Relaxed structures from a DFT study of the reaction Si-O + H2O → Si-OH + H-O of one molecule with one Si-O bond in amorphous La2Si2O7

They can include metastable forms, forms that only their symmetry keeps from distorting, and reference structures, such as a clean host or a free molecule. Many lattices were held, and may come from another functional. Learned potentials proposed many of the starting structures, and made any amorphous part.

A cell of the film with the gas or its products, at a minimum along the reaction's path (2 H, 20 La, 71 O and 20 Si atoms), relaxed in r2SCAN+rVV10:
113
Lattice="11.8269 -0.1896 -0.4347 -0.1991 11.0832 0.3887 -0.4164 0.3654 11.9932" pbc="T T T"
La 5.809 4.255 0.071
O 10.601 5.764 0.537
O 3.552 3.67 0.742
O 0.747 3.964 0.722
H 4.314 9.892 0.836
O 4.804 6.472 0.866
La 11.611 1.154 1.168
H 3.351 8.657 1.175
O 4.219 9.043 1.394
La 7.704 9.957 1.35
O 1.791 0.073 1.567
Si 2.18 3.873 1.563
O 6.378 2.582 1.711
O 9.809 8.164 1.675
O 8.574 0.959 1.805
O 6.981 7.723 1.884
La 4.08 1.294 1.987
La 8.747 6.036 2.153
Si 5.697 6.811 2.221
O 1.934 2.431 2.29
O 1.108 8.588 2.347
Si 7.746 2.143 2.514
O 8.839 3.454 2.636
O 6.258 5.328 2.591
O 2.135 4.984 2.731
O 10.885 10.325 2.686
O 5.796 10.301 2.834
Si 1.573 9.99 3.049
Si 10.109 8.944 3.079
O 11.321 2.4 3.177
O 4.762 7.555 3.303
O 10.748 5.068 3.357
Si 4.706 9.204 3.417
O 3.202 9.873 3.48
Si 10.237 3.52 3.578
O 8.671 9.451 3.648
La 0.902 6.689 3.67
O 4.155 2.328 3.983
O 7.291 1.847 4.053
O 10.942 8.037 4.154
La 1.988 3.042 4.606
La 5.779 3.918 4.622
O 1.157 10.351 4.596
O 8.455 6.386 4.666
O 9.868 3.463 5.144
O 5.005 9.359 5.053
La 7.06 10.532 5.051
O 3.604 4.656 5.408
O 2.531 7.189 5.526
La 11.021 10.337 5.573
O 1.059 5.127 5.762
La 10.463 5.611 5.995
O 6.115 6.068 5.969
Si 7.581 6.795 5.977
Si 2.568 5.679 6.135
La 2.92 9.525 6.08
O 8.96 10.987 6.285
O 7.329 8.367 6.391
O 7.243 3.44 6.594
O 2.248 2.286 6.797
La 9.225 1.988 6.859
O -0.253 1.504 6.974
O 6.832 0.206 7.25
O 8.5 6.223 7.257
O 10.425 8.917 7.336
Si 1.244 1.187 7.483
O 1.252 10.692 7.457
O 3.935 11.087 7.494
O 2.995 5.592 7.723
Si 5.397 0.677 7.77
O 5.248 2.35 7.771
La 5.127 6.939 7.928
Si 6.531 3.381 8.017
O 10.342 3.969 7.957
O -0.155 6.862 8.281
O 3.252 8.392 8.295
La 8.326 9.525 8.293
Si 11.082 8.033 8.508
O 6.079 4.755 8.713
O 9.62 0.374 8.771
La 3.068 3.322 8.76
O 1.783 1.296 9.032
O 7.628 2.615 9.043
Si 11.353 3.735 9.194
O 6.976 7.699 9.307
O 5.104 0.361 9.382
O 1.068 4.37 9.498
La 8.453 5.635 9.542
La 1.816 6.752 9.621
O 9.882 7.744 9.604
La 2.586 10.196 9.626
O 11.321 2.199 9.734
O 0.451 8.924 9.807
Si 10.33 0.944 10.072
O 10.615 4.693 10.357
O 4.249 6.354 10.368
O 4.67 2.781 10.521
Si 7.791 2.41 10.701
Si 5.127 1.253 10.764
Si 6.982 8.034 10.925
O 9.224 1.735 11.049
O 6.718 1.261 11.201
O 2.82 8.395 11.208
O 5.47 8.619 11.225
O 8.021 9.23 11.226
O 7.593 3.872 11.292
Si 4.196 7.612 11.426
O 10.809 10.984 11.477
O 7.264 6.573 11.596
O 0.509 6.774 11.67
La 10.896 8.598 11.737
O 4.193 0.498 11.801
Si -0.497 5.603 12.103

A cell of the film with the gas or its products, at a minimum along the reaction's path (2 H, 20 La, 71 O and 20 Si atoms), relaxed in r2SCAN+rVV10:
113
Lattice="11.8269 -0.1896 -0.4347 -0.1991 11.0832 0.3887 -0.4164 0.3654 11.9932" pbc="T T T"
La 5.803 4.345 0.043
H 2.575 8.293 0.24
O 10.568 5.864 0.56
O 3.525 3.777 0.724
O 0.71 4.061 0.783
H 4.476 9.676 0.767
O 4.923 6.414 1.027
O 4.6 8.767 1.129
La 11.556 1.149 1.242
La 7.574 9.941 1.247
O 9.693 8.51 1.492
Si 2.169 3.952 1.573
O 6.388 2.627 1.694
O 1.661 0.083 1.818
O 8.554 0.95 1.769
La 4.057 1.317 1.972
O 7.098 7.683 1.952
O 1.197 8.488 1.965
O 1.927 2.485 2.255
La 8.889 6.141 2.353
Si 5.822 6.791 2.361
Si 7.761 2.166 2.479
O 8.909 3.441 2.621
O 2.138 5.035 2.78
O 6.39 5.331 2.772
O 5.836 10.329 2.841
Si 1.661 9.745 2.901
Si 10.006 9.027 3.004
O 10.896 10.388 2.989
O 3.308 9.845 3.144
O 11.34 2.325 3.277
O 10.847 5 3.423
O 4.905 7.589 3.424
Si 4.786 9.223 3.434
Si 10.263 3.478 3.62
O 8.584 9.469 3.637
La 0.957 6.817 3.751
O 10.687 7.779 3.8
O 7.315 1.879 4.033
O 4.148 2.331 3.972
O 1.22 9.422 4.451
La 2.002 3.119 4.569
La 5.812 3.904 4.672
O 8.446 6.315 4.755
La 7.075 10.586 5.041
O 4.957 9.509 5.054
O 9.832 3.435 5.174
O 3.646 4.594 5.52
La 11.017 10.361 5.502
O 2.698 7.138 5.608
O 1.102 5.166 5.807
La 10.473 5.555 6.043
Si 7.578 6.792 6.048
O 6.106 6.084 6.086
La 2.942 9.433 6.123
Si 2.622 5.644 6.216
O 8.996 10.972 6.291
O 7.355 8.388 6.361
O 11.538 1.316 6.457
O 7.251 3.47 6.654
O 2.213 2.326 6.767
La 9.213 1.977 6.901
O 10.499 8.848 7.208
O 6.832 0.215 7.274
O 8.525 6.24 7.311
O 1.257 10.744 7.281
Si 1.207 1.209 7.395
O 3.918 11.086 7.526
Si 5.391 0.682 7.786
O 5.232 2.357 7.765
O 3.008 5.562 7.821
O 10.356 3.945 8.003
La 5.092 6.933 8.036
Si 6.506 3.387 8.06
O -0.062 6.823 8.264
La 8.387 9.497 8.253
Si 11.147 8.005 8.424
O 3.2 8.42 8.356
O 9.708 0.356 8.778
La 3.03 3.289 8.756
O 6.035 4.744 8.789
O 1.69 1.263 8.962
O 7.594 2.594 9.066
O 6.976 7.709 9.226
Si 11.352 3.755 9.262
O 5.059 0.397 9.398
O 9.914 7.744 9.495
O 1.072 4.374 9.565
La 8.443 5.636 9.573
La 2.555 10.254 9.576
La 1.866 6.731 9.733
O 0.48 8.948 9.736
O 11.319 2.232 9.828
Si 10.339 0.956 10.111
O 10.597 4.732 10.398
O 4.609 2.81 10.53
O 4.184 6.668 10.603
Si 7.755 2.406 10.725
Si 5.061 1.282 10.787
Si 6.982 8.067 10.835
O 9.173 1.695 11.049
O 8.073 9.237 11.065
O 6.653 1.284 11.224
O 5.531 8.746 11.173
O 7.589 3.878 11.295
O 2.662 8.47 11.41
O 7.243 6.612 11.515
O 10.837 11.032 11.541
La 10.755 8.64 11.637
Si 11.295 5.487 11.705
O 0.464 6.833 11.653
O 4.116 0.513 11.807
Si 4.241 7.914 11.831

A cell of the film after the reaction (2 H, 20 La, 71 O and 20 Si atoms), relaxed in r2SCAN+rVV10:
113
Lattice="11.8269 -0.1896 -0.4347 -0.1991 11.0832 0.3887 -0.4164 0.3654 11.9932" pbc="T T T"
Si 11.676 5.075 -0.24
La 5.784 4.33 0.09
H 2.563 8.11 0.405
H 4.769 9.659 0.513
O 10.515 5.838 0.563
O 5.235 8.803 0.69
O 3.494 3.661 0.788
O 0.674 4.023 0.854
O 4.953 6.457 1.006
La 11.536 1.1 1.297
La 7.634 9.896 1.281
O 9.753 8.499 1.525
Si 2.139 3.887 1.631
O 1.655 0.035 1.706
O 6.411 2.602 1.736
O 8.603 0.931 1.846
O 1.275 8.409 1.824
La 4.047 1.332 1.942
O 7.198 7.636 2.034
O 1.872 2.431 2.33
Si 5.852 6.819 2.347
La 8.922 6.092 2.416
Si 7.779 2.143 2.528
O 8.927 3.418 2.672
Si 1.783 9.687 2.717
O 3.439 9.794 2.657
O 2.167 4.987 2.818
O 6.325 5.331 2.785
O 5.915 10.314 2.858
O 11.015 10.319 3.043
Si 10.083 8.984 3.051
O 11.309 2.216 3.397
O 10.898 4.933 3.444
O 4.913 7.678 3.351
Si 4.777 9.299 3.422
Si 10.278 3.433 3.681
O 8.7 9.468 3.733
La 1.046 6.801 3.775
O 10.766 7.713 3.818
O 4.151 2.323 3.971
O 7.319 1.874 4.082
O 1.495 9.31 4.28
La 2.029 3.075 4.637
La 5.811 3.905 4.69
O 8.411 6.296 4.768
O 4.748 9.681 4.997
La 7.065 10.579 5.051
O 9.821 3.447 5.229
La 10.955 10.508 5.517
O 3.663 4.558 5.562
O 2.743 7.1 5.66
O 1.12 5.154 5.822
La 10.48 5.581 6.041
Si 7.567 6.815 6.072
O 6.087 6.138 6.174
Si 2.637 5.605 6.261
O 7.38 8.434 6.303
La 2.859 9.378 6.255
O 8.963 11.05 6.303
O 11.502 1.346 6.626
O 7.206 3.493 6.709
O 2.176 2.357 6.87
La 9.161 2.024 6.965
O 6.8 0.234 7.231
O 1.218 10.795 7.226
O 8.569 6.269 7.295
O 10.519 8.988 7.264
Si 1.193 1.207 7.481
O 3.894 11.025 7.636
Si 5.38 0.676 7.813
O 5.187 2.349 7.796
O 2.983 5.518 7.867
Si 6.452 3.386 8.11
O 10.293 3.989 8.052
La 5.03 6.904 8.181
La 8.374 9.541 8.243
O -0.103 6.911 8.256
O 3.1 8.366 8.449
Si 11.144 8.097 8.456
O 9.599 0.381 8.835
O 5.99 4.739 8.844
La 3.009 3.289 8.862
O 1.728 1.186 9.033
O 7.539 2.593 9.12
O 7.127 7.653 9.085
Si 11.305 3.734 9.286
O 5.154 0.396 9.436
O 9.917 7.82 9.534
O 1.018 4.361 9.578
La 8.455 5.656 9.561
La 2.642 10.23 9.73
O 11.293 2.197 9.808
La 1.781 6.708 9.759
O 0.491 8.978 9.808
Si 10.279 0.962 10.15
O 10.57 4.687 10.449
O 5.224 8.439 10.449
O 4.628 2.805 10.576
O 3.989 6.386 10.675
Si 6.83 8.07 10.65
Si 5.087 1.279 10.818
Si 7.733 2.441 10.782
O 7.739 9.33 11.038
O 9.167 1.762 11.1
O 6.656 1.312 11.322
O 7.574 3.924 11.328
O 7.05 6.66 11.427
O 2.678 8.425 11.563
O 10.741 11.015 11.578
O 0.44 6.777 11.705
Si 4.258 7.806 11.685
La 10.837 8.616 11.672
O 4.074 0.492 11.762
